Relaxed point defects in Nd3CuAl5 (P2/m)

Each is one defect in a periodic cell, named by the atoms that it adds and removes. Nearby atoms may have rearranged, and its site needn't be the most stable one. Unless it was free, the lattice is the bulk crystal's, which may come from another functional.

One interstitial H atom (Al20Cu4HNd12), relaxed in r2SCAN with the lattice free:
37
Lattice="0 -7.5792 0 -9.0655 7.5792 0.0062 -15.8668 18.9481 -11.759" pbc="T T T"
Nd -20.203 15.155 -11.655
Nd -16.033 15.155 -11.675
Al -18.113 12.963 -10.527
H -18.117 15.155 -10.457
Cu -22.649 17.053 -10.46
Al -18.113 17.347 -10.527
Cu -22.649 20.836 -10.46
Al -15.775 13.116 -9.183
Al -20.45 17.224 -9.187
Al -15.775 17.194 -9.183
Al -20.45 20.665 -9.187
Nd -18.123 15.155 -8.051
Nd -13.566 15.155 -7.993
Nd -18.099 11.365 -7.751
Nd -13.583 11.365 -7.755
Al -11.309 5.777 -6.545
Al -15.848 9.332 -6.538
Al -11.309 9.374 -6.545
Al -15.848 13.399 -6.538
Al -9.041 5.831 -5.205
Al -9.041 9.321 -5.205
Al -13.582 9.362 -5.203
Al -13.582 13.369 -5.203
Nd -6.786 3.786 -3.992
Nd -11.307 11.365 -3.971
Nd -11.323 7.576 -3.806
Nd -6.766 -0.004 -3.73
Al -4.444 -2.035 -2.548
Al -9.108 1.993 -2.55
Al -4.444 2.028 -2.548
Al -9.108 5.579 -2.55
Cu -2.238 -1.779 -1.295
Cu -2.238 1.772 -1.295
Al -6.777 2.19 -1.206
Al -6.778 5.383 -1.206
Nd -8.927 -0.004 -0.053
Nd -4.626 -0.004 -0.077
